Relaxed point defects in CdIn2GeP4 (I-42m)

Each is one defect in a periodic cell, named by the atoms that it adds and removes. Nearby atoms may have rearranged, and its site needn't be the most stable one. Unless it was free, the lattice is the bulk crystal's, which may come from another functional.

Cd in place of one P atom (Cd7Ge6In12P23, charge -2, atomic moments summing to 0.5 μB), loosely relaxed in r2SCAN:
48
Lattice="2.9182 -8.7547 -5.6581 2.9182 8.7547 -5.6581 8.7547 -2.9182 5.6581" pbc="T T T"
In 5.814 -2.814 -8.467
P 7.184 -4.435 -7.053
P 10.246 -1.365 -7.094
P 4.526 4.451 -7.003
P 4.386 -1.37 -6.948
Cd 7.231 1.457 -6.826
Ge 5.831 -5.761 -5.695
Cd 8.697 -2.858 -5.665
Ge 11.549 -0.011 -5.716
Cd 14.537 -2.897 -5.586
Cd 2.974 2.944 -5.619
Ge 5.799 5.813 -5.603
Ge 5.738 -0.028 -5.522
P 7.258 -7.117 -4.444
P 4.456 -4.405 -4.396
P 12.938 -1.288 -4.381
P 10.317 -4.415 -4.325
P 7.204 4.459 -4.292
P 4.494 7.255 -4.294
P 7.099 -1.438 -4.203
P 4.353 1.298 -4.17
P 10.319 1.347 -4.247
In 2.952 -5.892 -2.96
In 5.878 -8.586 -2.903
In 8.741 -5.786 -2.87
In 11.705 -2.857 -2.814
In 8.718 -0.035 -2.838
In 5.815 2.894 -2.833
In 8.742 5.832 -2.808
In 5.786 -3.003 -2.744
In 2.822 -0.028 -2.704
In 11.666 2.874 -2.743
P 10.021 -7.396 -1.375
P 7.468 -4.244 -1.297
P 4.246 -1.595 -1.284
P 10.147 -1.502 -1.308
P 1.492 1.603 -1.286
P 7.41 1.569 -1.347
P 10.104 4.283 -1.311
Cd 11.553 -5.838 -0.043
Ge 8.804 -2.877 0.024
Cd 5.859 -0.023 -0.042
Ge 8.738 2.945 0.017
Cd 6.022 -5.734 0.101
P 10.072 -4.293 1.401
P 7.398 -1.557 1.356
P 10.113 1.601 1.357
In 8.733 0.037 2.838

Cd in place of one Ge atom (Cd7Ge5In12P24, charge -2), relaxed in r2SCAN:
48
Lattice="2.9182 -8.7547 -5.6581 2.9182 8.7547 -5.6581 8.7547 -2.9182 5.6581" pbc="T T T"
In 5.766 -2.936 -8.528
P 4.385 -1.44 -7.123
P 7.294 1.451 -7.114
P 7.158 -4.426 -6.993
P 10.296 -1.357 -7.027
P 4.498 4.468 -7.007
Ge 5.824 -5.795 -5.661
Cd 5.842 -0.006 -5.657
Ge 11.65 -0.014 -5.662
Cd 8.755 2.898 -5.662
Ge 5.842 5.835 -5.65
Cd 8.73 -2.899 -5.639
Cd 14.552 -2.931 -5.602
Cd 2.966 2.911 -5.619
P 7.228 -7.179 -4.394
P 10.284 -4.5 -4.383
P 4.488 -4.413 -4.343
P 12.996 -1.341 -4.294
P 10.31 1.329 -4.294
P 7.183 4.463 -4.303
P 4.486 7.178 -4.306
P 7.294 -1.444 -4.191
P 4.395 1.434 -4.188
In 5.855 -8.694 -2.874
In 2.978 -5.814 -2.866
In 8.745 -5.833 -2.851
In 11.641 -2.98 -2.863
In 5.904 -2.943 -2.791
In 8.799 -0.083 -2.782
In 2.904 0.057 -2.774
In 5.773 2.937 -2.79
In 11.683 2.897 -2.826
In 8.747 5.828 -2.833
P 10.075 -7.416 -1.355
P 7.42 1.564 -1.392
P 7.437 -4.312 -1.283
P 4.276 -1.581 -1.346
P 10.185 -1.592 -1.292
P 1.505 1.574 -1.28
P 10.109 4.26 -1.34
Cd 11.646 -5.823 -0.073
Cd 5.871 -0.009 -0.062
Ge 8.798 -2.931 0.019
Ge 8.736 2.895 -0.012
P 7.405 -1.579 1.336
P 10.086 1.521 1.287
P 10.134 -4.276 1.383
In 8.748 -0.002 2.832

Cd in place of one Ge atom (Cd7Ge5In12P24, charge -1, atomic moments summing to 0.6 μB), relaxed in r2SCAN:
48
Lattice="2.9182 -8.7547 -5.6581 2.9182 8.7547 -5.6581 8.7547 -2.9182 5.6581" pbc="T T T"
In 5.77 -2.93 -8.543
P 4.365 -1.458 -7.119
P 7.307 1.455 -7.108
P 7.152 -4.419 -6.998
P 10.292 -1.354 -7.026
P 4.501 4.459 -6.999
Ge 5.826 -5.799 -5.667
Cd 8.715 -2.876 -5.659
Cd 5.833 -0.004 -5.713
Ge 11.652 -0.014 -5.669
Cd 14.557 -2.927 -5.608
Cd 2.98 2.895 -5.631
Ge 5.838 5.829 -5.641
P 7.229 -7.177 -4.395
P 10.278 -4.491 -4.384
P 4.485 -4.42 -4.346
P 13.001 -1.339 -4.296
P 10.318 1.336 -4.299
P 7.189 4.461 -4.303
P 4.484 7.183 -4.308
P 7.266 -1.425 -4.156
P 4.416 1.41 -4.15
In 5.858 -8.694 -2.886
In 2.978 -5.816 -2.87
In 8.746 -5.836 -2.857
In 11.644 -2.973 -2.88
In 5.873 -2.956 -2.775
In 8.812 -0.052 -2.782
In 2.892 0.03 -2.757
In 11.683 2.896 -2.82
In 5.802 2.95 -2.778
In 8.747 5.828 -2.833
P 10.075 -7.417 -1.359
P 7.419 1.559 -1.376
P 7.443 -4.31 -1.29
P 4.273 -1.584 -1.327
P 10.187 -1.597 -1.295
P 1.505 1.577 -1.286
P 10.113 4.268 -1.341
Cd 11.632 -5.837 -0.063
Cd 5.846 -5.846 -0.004
Ge 8.795 -2.931 0.022
Cd 5.871 -0.014 -0.048
Ge 8.744 2.903 -0.024
P 7.405 -1.579 1.337
P 10.089 1.517 1.289
P 10.133 -4.285 1.383
In 8.745 -0.005 2.829

Cd in place of one In atom (Cd7Ge6In11P24, charge -1), relaxed in r2SCAN:
48
Lattice="2.9182 -8.7547 -5.6581 2.9182 8.7547 -5.6581 8.7547 -2.9182 5.6581" pbc="T T T"
In 5.836 -2.907 -8.494
In 8.732 0.017 -8.461
P 7.207 -4.48 -7.025
P 4.482 -1.353 -7.002
P 10.312 -1.358 -7.018
P 7.185 1.351 -6.99
P 4.486 4.489 -6.998
Ge 5.843 -5.809 -5.659
Cd 2.941 -2.934 -5.652
Cd 8.757 -2.918 -5.667
Cd 14.563 -2.899 -5.656
Ge 5.868 -0.008 -5.658
Cd 2.937 2.934 -5.672
Cd 8.744 2.892 -5.665
Ge 5.805 5.845 -5.659
Ge 11.672 -0.026 -5.65
P 7.185 -7.195 -4.319
P 4.493 -4.491 -4.324
P 10.309 -4.49 -4.313
P 7.201 -1.37 -4.299
P 13.02 -1.349 -4.318
P 4.491 1.344 -4.324
P 10.33 1.356 -4.314
P 7.189 4.49 -4.332
P 4.473 7.217 -4.316
Cd 2.92 -5.837 -2.83
In 8.746 -5.848 -2.826
In 5.826 -2.943 -2.841
In 11.687 -2.909 -2.85
In 2.925 -0.003 -2.834
In 8.771 -0.004 -2.832
In 5.847 2.915 -2.846
In 11.687 2.906 -2.803
In 8.746 5.834 -2.838
P 10.1 4.272 -1.35
P 10.103 -7.404 -1.335
P 7.396 -4.28 -1.338
P 4.273 -1.571 -1.344
P 10.119 -1.569 -1.338
P 1.575 1.562 -1.345
P 7.401 1.556 -1.349
Ge 8.758 -2.922 0.003
Cd 5.826 -0.003 -0.006
Ge 8.751 2.919 0.002
P 10.111 -4.282 1.342
P 7.402 -1.562 1.341
P 10.105 1.56 1.343
In 8.754 -0.001 2.843

Ge in place of one Cd atom (Cd5Ge7In12P24, charge +2), relaxed in r2SCAN:
48
Lattice="2.9182 -8.7547 -5.6581 2.9182 8.7547 -5.6581 8.7547 -2.9182 5.6581" pbc="T T T"
In 5.781 -2.913 -8.456
In 5.879 2.892 -8.463
P 7.121 -4.536 -7.011
P 4.469 -1.362 -6.963
P 10.278 -1.389 -7.022
P 4.481 4.465 -7.011
P 7.183 1.355 -6.936
Cd 8.698 -2.953 -5.665
Cd 2.927 2.909 -5.655
Ge 5.787 -5.864 -5.596
Ge 5.816 -0.011 -5.609
Cd 8.759 2.932 -5.631
P 13.126 -1.474 -4.386
P 4.369 7.291 -4.373
P 7.196 -7.207 -4.328
P 4.455 -4.483 -4.297
P 10.305 -4.475 -4.322
P 7.189 -1.366 -4.302
P 10.372 1.314 -4.311
P 4.464 1.364 -4.283
P 7.145 4.537 -4.296
In 5.818 -8.698 -2.807
In 8.741 -5.837 -2.832
In 11.674 -2.974 -2.813
In 5.844 -2.931 -2.817
In 2.906 -0.049 -2.846
In 8.774 -0.016 -2.843
In 5.832 2.926 -2.816
P 10.109 -7.415 -1.366
P 10.143 -1.556 -1.361
P 7.488 1.634 -1.382
P 7.398 -4.287 -1.338
P 4.296 -1.535 -1.35
P 1.451 1.452 -1.287
P 10.221 4.375 -1.287
Ge 8.763 -8.787 -0.062
Ge 2.911 -2.878 -0.056
Cd 11.659 -5.865 -0.008
Ge 8.778 -2.922 -0.035
Cd 5.884 0.058 -0.049
Ge 8.788 2.945 0.06
P 10.116 -4.28 1.307
P 7.412 -1.554 1.276
P 10.127 1.544 1.357
In 8.813 -5.839 2.807
In 5.853 -2.858 2.79
In 8.708 -0.019 2.805
Ge 8.756 -2.923 5.653

Ge in place of one In atom (Cd6Ge7In11P24, charge -1), loosely relaxed in r2SCAN:
48
Lattice="2.9182 -8.7547 -5.6581 2.9182 8.7547 -5.6581 8.7547 -2.9182 5.6581" pbc="T T T"
In 5.837 -2.917 -8.495
In 8.694 0.035 -8.485
P 7.226 -4.492 -7.059
P 4.49 -1.369 -6.999
P 10.281 -1.351 -7.048
P 7.131 1.326 -6.976
P 4.49 4.472 -7.033
Ge 5.847 -5.793 -5.691
Cd 8.757 -2.925 -5.681
Ge 11.644 -0.011 -5.662
Cd 2.96 2.904 -5.678
Cd 8.734 2.858 -5.668
Ge 5.796 5.849 -5.663
Ge 5.889 -0.07 -5.621
P 4.486 -4.478 -4.356
P 7.191 4.491 -4.357
P 7.168 -7.173 -4.328
P 10.333 -4.47 -4.319
P 4.513 1.32 -4.321
P 10.312 1.351 -4.295
P 4.435 7.231 -4.325
P 7.214 -1.438 -4.244
P 13.056 -1.227 -4.243
In 5.869 2.906 -2.868
Ge 2.979 -5.799 -2.806
In 8.761 -5.835 -2.848
In 5.831 -2.987 -2.797
In 11.729 -2.894 -2.838
In 2.93 -0.002 -2.83
In 8.767 -0.03 -2.814
In 11.666 2.913 -2.801
P 10.093 -7.409 -1.354
P 1.57 1.571 -1.356
P 7.405 -4.321 -1.309
P 4.269 -1.579 -1.342
P 10.132 -1.587 -1.327
P 7.405 1.556 -1.35
P 10.098 4.312 -1.329
Cd 11.626 -11.591 0.032
Cd 11.662 -5.846 -0.01
Ge 8.758 -2.931 0.009
Cd 5.816 0.006 -0.004
Ge 8.759 2.926 -0.001
P 7.399 -1.562 1.333
P 10.12 1.557 1.324
P 10.108 -4.284 1.357
In 5.815 -2.911 2.814
In 8.757 0.007 2.824

In in place of one P atom (Cd6Ge6In13P23, charge -2), loosely relaxed in r2SCAN:
48
Lattice="2.9182 -8.7547 -5.6581 2.9182 8.7547 -5.6581 8.7547 -2.9182 5.6581" pbc="T T T"
Cd 5.828 0.002 -11.248
In 5.842 -2.867 -8.483
P 10.322 -1.406 -7.061
P 7.189 -4.483 -7.033
P 4.419 -1.391 -6.983
In 7.273 1.456 -6.96
P 4.448 4.512 -7.03
Ge 5.831 -5.816 -5.67
Cd 8.734 -2.904 -5.68
Ge 11.605 -0.026 -5.702
Ge 5.821 5.786 -5.655
Ge 5.796 -0.051 -5.582
Cd 2.978 2.924 -5.649
P 7.248 -7.19 -4.42
P 4.464 -4.428 -4.392
P 12.993 -1.307 -4.369
P 10.325 -4.466 -4.325
P 10.341 1.347 -4.28
P 7.201 4.489 -4.267
P 4.514 7.172 -4.345
P 7.148 -1.443 -4.245
P 4.409 1.293 -4.236
In 5.89 -8.77 -2.899
In 2.866 -5.782 -2.901
In 8.731 -5.833 -2.87
In 8.753 -0.034 -2.867
In 5.822 -3.006 -2.783
In 11.722 -2.893 -2.845
In 2.867 -0.028 -2.763
In 5.826 2.887 -2.845
In 11.65 2.928 -2.8
P 10.054 -7.421 -1.383
P 7.43 1.556 -1.374
P 7.462 -4.269 -1.305
P 4.267 -1.608 -1.328
P 10.166 -1.525 -1.35
P 1.522 1.568 -1.315
P 10.115 4.281 -1.315
Cd 11.597 -5.854 -0.065
Cd 5.87 -0.026 -0.065
Ge 8.818 -2.888 -0.021
Ge 8.756 2.918 0.001
Cd 5.951 -5.74 0.1
P 7.421 -1.569 1.321
P 10.124 1.57 1.342
P 10.099 -4.286 1.352
In 5.868 -2.925 2.835
In 8.751 0.008 2.823

In in place of one P atom (Cd6Ge6In13P23, charge -1, atomic moments summing to 0.5 μB), loosely relaxed in r2SCAN:
48
Lattice="2.9182 -8.7547 -5.6581 2.9182 8.7547 -5.6581 8.7547 -2.9182 5.6581" pbc="T T T"
Cd 5.822 0.008 -11.255
In 5.842 -2.873 -8.48
P 7.187 -4.48 -7.028
P 4.441 -1.37 -6.987
P 10.355 -1.441 -7.039
In 7.228 1.397 -6.995
P 4.419 4.529 -7.013
Ge 5.831 -5.819 -5.673
Cd 8.725 -2.91 -5.668
Ge 11.644 -0.037 -5.711
Ge 5.797 5.824 -5.662
Cd 2.959 2.917 -5.639
Ge 5.774 -0.06 -5.533
P 7.266 -7.182 -4.429
P 4.467 -4.418 -4.407
P 10.337 -4.459 -4.333
P 13.01 -1.301 -4.331
P 10.315 1.308 -4.318
P 7.159 4.466 -4.307
P 4.518 7.21 -4.304
P 7.149 -1.445 -4.236
P 4.39 1.294 -4.223
In 5.995 -8.768 -2.878
In 8.76 -5.834 -2.886
In 2.872 -5.708 -2.888
In 5.806 -2.998 -2.79
In 11.711 -2.895 -2.837
In 2.849 -0.034 -2.756
In 8.744 -0.049 -2.847
In 5.809 2.877 -2.831
In 11.629 2.92 -2.834
P 10.07 -7.417 -1.388
P 7.431 1.56 -1.378
P 7.467 -4.265 -1.346
P 4.261 -1.602 -1.33
P 10.151 -1.541 -1.339
P 1.519 1.569 -1.312
P 10.12 4.275 -1.322
Cd 11.606 -5.836 -0.071
Cd 5.877 -0.028 -0.075
Ge 8.801 -2.898 -0.011
Ge 8.76 2.917 -0.002
Cd 5.998 -5.694 0.12
P 10.095 -4.291 1.345
P 7.412 -1.574 1.32
P 10.123 1.572 1.346
In 5.869 -2.958 2.81
In 8.755 0.001 2.819

In in place of one Cd atom (Cd5Ge6In13P24, charge +1), loosely relaxed in r2SCAN:
48
Lattice="2.9182 -8.7547 -5.6581 2.9182 8.7547 -5.6581 8.7547 -2.9182 5.6581" pbc="T T T"
In 5.812 -2.927 -8.468
P 7.174 -4.499 -7.002
P 4.478 -1.359 -6.991
P 10.309 -1.372 -7.004
P 7.191 1.356 -6.981
P 4.476 4.473 -7.003
Cd 8.733 -2.928 -5.66
Cd 2.918 2.907 -5.66
Ge 5.832 -5.841 -5.631
Ge 5.835 -0.004 -5.645
P 7.195 -7.203 -4.32
P 4.474 -4.482 -4.314
P 10.312 -4.48 -4.322
P 7.189 -1.361 -4.313
P 13.04 -1.374 -4.315
P 10.329 1.339 -4.32
P 4.48 1.355 -4.314
P 7.174 4.49 -4.314
P 4.467 7.204 -4.312
In 5.842 -8.731 -2.807
In 2.941 -5.834 -2.813
In 8.749 -5.836 -2.831
In 5.84 -2.923 -2.824
In 11.661 -2.945 -2.811
In 2.927 -0.022 -2.847
In 8.759 -0.009 -2.834
In 5.833 2.914 -2.824
P 10.111 -7.403 -1.35
P 7.424 1.579 -1.355
P 10.124 4.281 -1.356
P 7.397 -4.28 -1.343
P 4.278 -1.558 -1.344
P 10.116 -1.564 -1.345
P 1.547 1.546 -1.346
Ge 8.753 -8.759 -0.022
Cd 5.839 -5.831 0.006
Cd 11.668 -5.844 -0.004
Ge 2.918 -2.914 -0.019
Ge 8.756 -2.92 -0.008
Cd 5.849 0.014 -0.022
Ge 8.759 2.922 0.021
In 11.668 5.831 -0.008
P 10.111 -4.274 1.331
P 7.399 -1.562 1.321
P 10.117 1.556 1.342
In 8.781 -5.851 2.808
In 5.829 -2.897 2.801
In 8.731 0.002 2.812

In in place of one Cd atom (Cd5Ge6In13P24, charge -1), relaxed in r2SCAN:
48
Lattice="2.9182 -8.7547 -5.6581 2.9182 8.7547 -5.6581 8.7547 -2.9182 5.6581" pbc="T T T"
In 5.891 0.049 -11.119
In 5.83 -2.888 -8.476
In 8.685 -0.016 -8.532
In 5.822 2.848 -8.532
P 10.295 -1.337 -7.066
P 4.503 4.452 -7.055
P 7.193 -4.478 -7.007
P 4.488 -1.353 -6.95
P 7.196 1.359 -6.993
Ge 5.827 -5.845 -5.672
Cd 8.775 -2.892 -5.678
Ge 5.859 0.028 -5.629
Ge 11.562 0.059 -5.628
Cd 2.947 2.942 -5.649
Ge 5.903 5.733 -5.634
P 12.971 -1.354 -4.385
P 4.486 7.129 -4.385
P 7.17 -7.216 -4.343
P 4.46 -4.505 -4.341
P 10.324 -4.457 -4.312
P 7.214 -1.349 -4.312
P 4.478 1.36 -4.284
P 10.218 1.458 -4.301
P 7.288 4.378 -4.302
In 8.75 -5.855 -2.869
In 5.826 -2.925 -2.866
In 11.707 -2.922 -2.812
In 2.908 -0.052 -2.842
In 8.748 0.035 -2.808
In 5.871 2.905 -2.803
In 11.661 2.93 -2.814
In 8.77 5.813 -2.823
P 10.071 -7.405 -1.357
P 7.408 -4.271 -1.394
P 4.278 -1.599 -1.365
P 1.526 1.523 -1.36
P 10.133 -1.546 -1.345
P 7.418 1.577 -1.277
P 10.185 4.341 -1.262
Cd 11.651 -5.863 -0.019
Cd 5.861 -5.811 -0.042
Ge 8.759 -2.915 -0.024
Cd 5.815 -0.018 -0.015
Ge 8.794 2.953 0.043
P 10.095 -4.293 1.312
P 7.379 -1.581 1.313
P 10.116 1.557 1.372
In 8.7 -0.015 2.822

Ge in place of one In atom (Cd12Ge13In23P48, charge +1), relaxed in r2SCAN:
96
Lattice="-8.7547 -8.7547 -5.6581 8.7547 -8.7547 -5.6581 5.8364 -5.8364 11.3163" pbc="T T T"
Cd 0.018 -17.512 -11.288
P -1.467 -15.87 -9.877
Ge -0.006 -14.599 -8.49
P 1.27 -16.06 -7.101
P -1.272 -13.133 -7.101
P 4.493 -13.025 -7.007
Cd 2.909 -14.573 -5.692
Ge 0.043 -11.719 -5.682
Cd -2.909 -8.769 -5.667
Ge 5.837 -11.671 -5.646
P 1.357 -18.821 -4.359
P -1.359 -10.378 -4.359
P 4.459 -16.15 -4.349
P 1.381 -13.038 -4.303
P 7.182 -13.049 -4.314
P 4.5 -10.287 -4.314
P -4.473 -7.201 -4.315
P 1.344 -7.201 -4.325
In -0.007 -8.789 -2.861
In -5.851 -8.746 -2.859
In 2.909 -17.49 -2.841
In -0.005 -14.582 -2.814
In 5.814 -14.608 -2.828
In -2.939 -11.68 -2.837
In 2.941 -11.656 -2.819
In 8.745 -11.7 -2.827
In 5.851 -8.743 -2.794
In -2.905 -5.839 -2.829
In 2.892 -5.848 -2.831
P 4.282 -19.056 -1.358
P -4.305 -10.103 -1.353
P -1.565 -7.43 -1.362
P 7.379 -15.97 -1.325
P 1.559 -15.945 -1.335
P -1.582 -13.229 -1.34
P 4.274 -13.24 -1.332
P 1.551 -10.12 -1.347
P 7.395 -10.123 -1.334
P 4.253 -7.404 -1.345
P 1.555 -4.279 -1.337
Ge 2.953 -20.386 0.018
Cd 5.814 -17.519 0.026
Ge 2.908 -14.584 0.009
Ge 8.743 -14.605 0.002
Cd -0.009 -11.677 0.002
Cd 5.825 -11.681 0.028
Cd 11.659 -11.681 -0.008
Ge -2.931 -8.764 -0.012
Ge 2.9 -8.766 0.002
Ge 8.71 -8.718 -0.021
Cd -0.009 -5.857 -0.008
Cd 5.842 -5.86 -0.029
Ge 2.926 -2.938 -0.005
P 10.081 -15.978 1.349
P -1.579 -10.117 1.341
P 1.551 -7.411 1.347
P 4.288 -4.298 1.32
P 1.563 -1.589 1.349
P 7.295 -19.164 1.443
P 4.276 -15.934 1.355
P 1.552 -13.233 1.354
P 7.422 -13.227 1.357
P 4.246 -10.119 1.358
P 7.383 -7.386 1.355
In 2.929 -17.535 2.796
In 0.013 -14.622 2.824
In 5.835 -14.566 2.835
In 11.657 -14.611 2.834
In -2.93 -11.691 2.817
In 8.78 -11.645 2.83
In -0.019 -8.763 2.832
In 5.818 -8.763 2.832
In 2.922 -5.851 2.82
In 8.73 -17.523 2.86
In 2.882 -11.669 2.862
P 1.38 -16.188 4.314
P 7.187 -16.145 4.32
P -1.367 -13.059 4.305
P 4.472 -13.018 4.326
P 10.357 -13.011 4.339
P 7.191 -10.316 4.312
P 4.473 -7.199 4.321
P 1.35 -4.503 4.314
P 1.294 -10.322 4.365
Cd 8.763 -14.574 5.656
Ge -0.045 -11.727 5.684
Ge 5.833 -11.664 5.661
Cd 2.91 -8.763 5.661
Cd 8.741 -8.75 5.654
Ge 5.827 -5.842 5.66
P 4.482 -10.308 7.007
P 10.303 -10.327 7
P 7.182 -7.198 7.005
P 4.457 -4.497 6.998
In 5.832 -8.744 8.505
P 4.273 -7.383 10.005

In in place of one Ge atom (Cd12Ge11In25P48, charge -1), relaxed in r2SCAN:
96
Lattice="-8.7547 -8.7547 -5.6581 8.7547 -8.7547 -5.6581 5.8364 -5.8364 11.3163" pbc="T T T"
Cd 0.007 -17.494 -11.304
P -1.556 -15.948 -9.952
In 0.051 -14.569 -8.526
P 1.46 -16.056 -7.1
P -1.343 -13.045 -7.014
P 4.498 -13.014 -7.019
In 0.004 -17.507 -5.659
Cd 2.942 -14.571 -5.673
Ge -5.845 -11.656 -5.655
Ge 0.001 -11.693 -5.661
Ge 5.847 -11.672 -5.684
Cd 2.89 -8.772 -5.658
Cd -2.93 -14.571 -5.646
P 7.193 -13.061 -4.371
P 4.455 -10.342 -4.354
P -4.435 -7.186 -4.374
P 4.468 -16.158 -4.304
P -4.49 -13.006 -4.316
P 1.353 -13.043 -4.307
P -7.192 -10.308 -4.313
P -1.351 -10.329 -4.322
P 1.352 -7.19 -4.309
P -1.451 -16.053 -4.216
In 8.721 -11.692 -2.87
In 5.817 -8.795 -2.863
In -5.808 -8.713 -2.871
In 2.939 -17.547 -2.793
In -0.035 -14.565 -2.79
In 5.831 -14.58 -2.847
In -2.92 -11.667 -2.819
In 2.918 -11.685 -2.835
In 0.001 -8.766 -2.833
In -2.919 -5.84 -2.838
In 2.934 -5.84 -2.828
P 7.408 -15.911 -1.351
P 7.308 -10.208 -1.44
P -4.282 -10.098 -1.353
P -1.569 -7.415 -1.356
P 4.289 -7.404 -1.355
P 1.576 -4.268 -1.352
P 4.31 -19.074 -1.291
P 1.559 -15.95 -1.349
P 4.258 -13.253 -1.341
P -1.567 -13.195 -1.29
P 1.573 -10.108 -1.341
Ge 2.937 -20.44 0.019
Cd 5.859 -17.468 0
Ge -2.911 -14.585 0.025
Ge 2.906 -14.604 -0.006
Ge 8.76 -14.562 0
Cd -5.813 -11.684 0.012
Cd 5.82 -11.689 -0.018
Cd 0.012 -11.644 0.032
Ge -2.933 -8.751 0.001
Ge 2.936 -8.75 -0.004
Cd 0.013 -5.855 -0.036
P 1.569 -19.073 1.34
P 7.43 -19.035 1.3
P -1.543 -15.952 1.346
P 4.271 -15.939 1.346
P 1.576 -13.231 1.348
P 4.293 -10.097 1.347
P 1.58 -7.387 1.334
P 10.103 -15.924 1.355
P -4.255 -13.235 1.364
P 7.41 -13.216 1.352
P 10.207 -10.208 1.442
P -1.563 -10.084 1.358
In 2.931 -17.52 2.83
In 8.758 -17.501 2.83
In 0.01 -14.585 2.829
In 5.849 -14.582 2.812
In 11.675 -14.577 2.838
In -2.912 -11.658 2.841
In 2.938 -11.658 2.821
In 0.006 -8.723 2.827
In 2.925 -5.819 2.838
In 8.791 -11.691 2.868
In 5.816 -8.714 2.868
P 1.36 -16.161 4.305
P 7.174 -16.163 4.306
P -1.343 -13.02 4.313
P 4.5 -13.021 4.303
P 1.368 -10.298 4.296
P 7.186 -10.32 4.312
P 1.356 -4.46 4.305
P 10.326 -13.058 4.367
P 4.453 -7.173 4.367
Cd 2.949 -14.603 5.623
Ge 0.022 -11.659 5.636
Cd 8.76 -8.764 5.644
Ge 5.841 -11.665 5.659
Cd 2.901 -8.748 5.687
P 4.486 -10.314 7.007
In 5.845 -8.747 8.487
P 4.29 -7.384 9.97
